Relaxed surfaces of Nb3Sc2Sr5Te5 (I4/mmm)

Miller indices refer to the conventional cell with roughly a = 4.7 Å, c = 83.4 Å. A slab's termination, or an adsorbate's site, needn't be the most stable one. Unless it was free, the lattice is the bulk crystal's, which may come from another functional.

A (001) slab with Sr10Te10 beyond the crystal's formula (6 Nb, 4 Sc, 20 Sr and 20 Te atoms), relaxed in PBEsol:
50
Lattice="4.6391 0 0 0 4.6391 0 0 0 88.1775" pbc="T T F"
Te 0 0 8.104
Sr 2.32 2.32 8.259
Sr 0 0 11.441
Te 2.32 2.32 11.497
Te 0 0 14.768
Sr 2.32 2.32 14.786
Sr 0 0 18.075
Te 2.32 2.32 18.089
Te 0 0 21.388
Sr 2.32 2.32 21.387
Sr 0 0 24.684
Te 2.32 2.32 24.702
Te 0 0 27.998
Sr 2.32 2.32 27.995
Sr 0 0 31.263
Te 2.32 2.32 31.333
Te 0 0 34.578
Sr 2.32 2.32 34.602
Sr 0 0 37.748
Te 2.32 2.32 38.37
Sc 2.32 0 40.698
Sc 0 2.32 40.698
Nb 0 0 42.507
Nb 2.32 2.32 42.588
Nb 2.32 0 44.089
Nb 0 2.32 44.089
Nb 2.32 2.32 45.59
Nb 0 0 45.671
Sc 2.32 0 47.479
Sc 0 2.32 47.479
Te 2.32 2.32 49.808
Sr 0 0 50.43
Te 0 0 53.599
Sr 2.32 2.32 53.575
Te 2.32 2.32 56.845
Sr 0 0 56.914
Te 0 0 60.18
Sr 2.32 2.32 60.183
Sr 0 0 63.494
Te 2.32 2.32 63.476
Te 0 0 66.789
Sr 2.32 2.32 66.79
Sr 0 0 70.103
Te 2.32 2.32 70.088
Te 0 0 73.41
Sr 2.32 2.32 73.391
Sr 0 0 76.737
Te 2.32 2.32 76.681
Sr 2.32 2.32 79.918
Te 0 0 80.074

A (001) slab with Sr8Te8 beyond the crystal's formula (6 Nb, 4 Sc, 18 Sr and 18 Te atoms), relaxed in PBEsol:
46
Lattice="4.6391 0 0 0 4.6391 0 0 0 80.6611" pbc="T T F"
Te 0 0 7.631
Sr 2.32 2.32 7.786
Sr 0 0 10.965
Te 2.32 2.32 11.019
Te 0 0 14.292
Sr 2.32 2.32 14.309
Sr 0 0 17.6
Te 2.32 2.32 17.613
Te 0 0 20.92
Sr 2.32 2.32 20.905
Sr 0 0 24.214
Te 2.32 2.32 24.221
Sr 2.32 2.32 27.487
Te 0 0 27.557
Sr 0 0 30.826
Te 2.32 2.32 30.808
Sr 2.32 2.32 33.98
Te 0 0 34.605
Sc 2.32 0 36.936
Sc 0 2.32 36.936
Nb 2.32 2.32 38.747
Nb 0 0 38.828
Nb 2.32 0 40.331
Nb 0 2.32 40.331
Nb 0 0 41.834
Nb 2.32 2.32 41.914
Sc 2.32 0 43.725
Sc 0 2.32 43.725
Te 0 0 46.056
Sr 2.32 2.32 46.681
Sr 0 0 49.835
Te 2.32 2.32 49.853
Te 0 0 53.104
Sr 2.32 2.32 53.174
Sr 0 0 56.447
Te 2.32 2.32 56.441
Te 0 0 59.742
Sr 2.32 2.32 59.756
Te 2.32 2.32 63.049
Sr 0 0 63.061
Te 0 0 66.369
Sr 2.32 2.32 66.352
Te 2.32 2.32 69.642
Sr 0 0 69.696
Sr 2.32 2.32 72.875
Te 0 0 73.031

A (001) slab with Sr6Te6 beyond the crystal's formula (6 Nb, 4 Sc, 16 Sr and 16 Te atoms), relaxed in PBEsol:
42
Lattice="4.6391 0 0 0 4.6391 0 0 0 74.1141" pbc="T T F"
Te 0 0 7.663
Sr 2.32 2.32 7.817
Sr 0 0 10.998
Te 2.32 2.32 11.053
Te 0 0 14.326
Sr 2.32 2.32 14.345
Sr 0 0 17.63
Te 2.32 2.32 17.652
Te 0 0 20.946
Sr 2.32 2.32 20.947
Sr 0 0 24.215
Te 2.32 2.32 24.285
Te 0 0 27.534
Sr 2.32 2.32 27.556
Sr 0 0 30.707
Te 2.32 2.32 31.329
Sc 2.32 0 33.667
Sc 0 2.32 33.667
Nb 0 0 35.475
Nb 2.32 2.32 35.555
Nb 2.32 0 37.057
Nb 0 2.32 37.057
Nb 0 0 38.639
Nb 2.32 2.32 38.559
Sc 2.32 0 40.447
Sc 0 2.32 40.447
Te 2.32 2.32 42.785
Sr 0 0 43.407
Te 0 0 46.58
Sr 2.32 2.32 46.558
Te 2.32 2.32 49.829
Sr 0 0 49.899
Te 0 0 53.168
Sr 2.32 2.32 53.167
Sr 0 0 56.484
Te 2.32 2.32 56.462
Te 0 0 59.788
Sr 2.32 2.32 59.769
Sr 0 0 63.116
Te 2.32 2.32 63.062
Sr 2.32 2.32 66.297
Te 0 0 66.451

A (001) slab (6 Nb, 4 Sc, 10 Sr and 10 Te atoms), relaxed in PBEsol:
30
Lattice="4.6391 0 0 0 4.6391 0 0 0 54.2338" pbc="T T F"
Te 2.32 2.32 7.65
Sr 0 0 7.797
Te 0 0 11.03
Sr 2.32 2.32 10.985
Sr 0 0 14.295
Te 2.32 2.32 14.335
Te 0 0 17.598
Sr 2.32 2.32 17.616
Sr 0 0 20.771
Te 2.32 2.32 21.387
Sc 2.32 0 23.727
Sc 0 2.32 23.727
Nb 0 0 25.535
Nb 2.32 2.32 25.615
Nb 2.32 0 27.117
Nb 0 2.32 27.117
Nb 2.32 2.32 28.619
Nb 0 0 28.699
Sc 2.32 0 30.507
Sc 0 2.32 30.507
Te 2.32 2.32 32.847
Sr 0 0 33.463
Te 0 0 36.636
Sr 2.32 2.32 36.617
Sr 0 0 39.939
Te 2.32 2.32 39.899
Te 0 0 43.203
Sr 2.32 2.32 43.249
Sr 0 0 46.437
Te 2.32 2.32 46.584

A (001) slab with Sr2Te2 beyond the crystal's formula (6 Nb, 4 Sc, 12 Sr and 12 Te atoms), relaxed in PBEsol:
34
Lattice="4.6391 0 0 0 4.6391 0 0 0 60.8424" pbc="T T F"
Te 0 0 7.636
Sr 2.32 2.32 7.794
Sr 0 0 10.969
Te 2.32 2.32 11.032
Te 0 0 14.298
Sr 2.32 2.32 14.321
Sr 0 0 17.576
Te 2.32 2.32 17.648
Te 0 0 20.893
Sr 2.32 2.32 20.92
Sr 0 0 24.069
Te 2.32 2.32 24.69
Sc 2.32 0 27.03
Sc 0 2.32 27.03
Nb 0 0 28.839
Nb 2.32 2.32 28.919
Nb 2.32 0 30.421
Nb 0 2.32 30.421
Nb 2.32 2.32 31.923
Nb 0 0 32.003
Sc 2.32 0 33.813
Sc 0 2.32 33.813
Te 2.32 2.32 36.153
Sr 0 0 36.774
Te 0 0 39.949
Sr 2.32 2.32 39.923
Te 2.32 2.32 43.194
Sr 0 0 43.267
Te 0 0 46.545
Sr 2.32 2.32 46.521
Te 2.32 2.32 49.811
Sr 0 0 49.874
Sr 2.32 2.32 53.048
Te 0 0 53.206

A (001) slab with Sr4Te4 beyond the crystal's formula (6 Nb, 4 Sc, 14 Sr and 14 Te atoms), relaxed in PBEsol:
38
Lattice="4.6391 0 0 0 4.6391 0 0 0 67.4384" pbc="T T F"
Te 0 0 7.631
Sr 2.32 2.32 7.785
Sr 0 0 10.966
Te 2.32 2.32 11.02
Te 0 0 14.299
Sr 2.32 2.32 14.307
Sr 0 0 17.603
Te 2.32 2.32 17.613
Te 0 0 20.944
Sr 2.32 2.32 20.88
Sr 0 0 24.216
Te 2.32 2.32 24.197
Sr 2.32 2.32 27.369
Te 0 0 27.99
Sc 2.32 0 30.328
Sc 0 2.32 30.328
Nb 2.32 2.32 32.137
Nb 0 0 32.217
Nb 2.32 0 33.719
Nb 0 2.32 33.719
Nb 0 0 35.221
Nb 2.32 2.32 35.302
Sc 2.32 0 37.111
Sc 0 2.32 37.111
Te 0 0 39.448
Sr 2.32 2.32 40.07
Sr 0 0 43.222
Te 2.32 2.32 43.241
Te 0 0 46.494
Sr 2.32 2.32 46.558
Sr 0 0 49.836
Te 2.32 2.32 49.826
Te 0 0 53.14
Sr 2.32 2.32 53.131
Te 2.32 2.32 56.419
Sr 0 0 56.473
Sr 2.32 2.32 59.654
Te 0 0 59.808
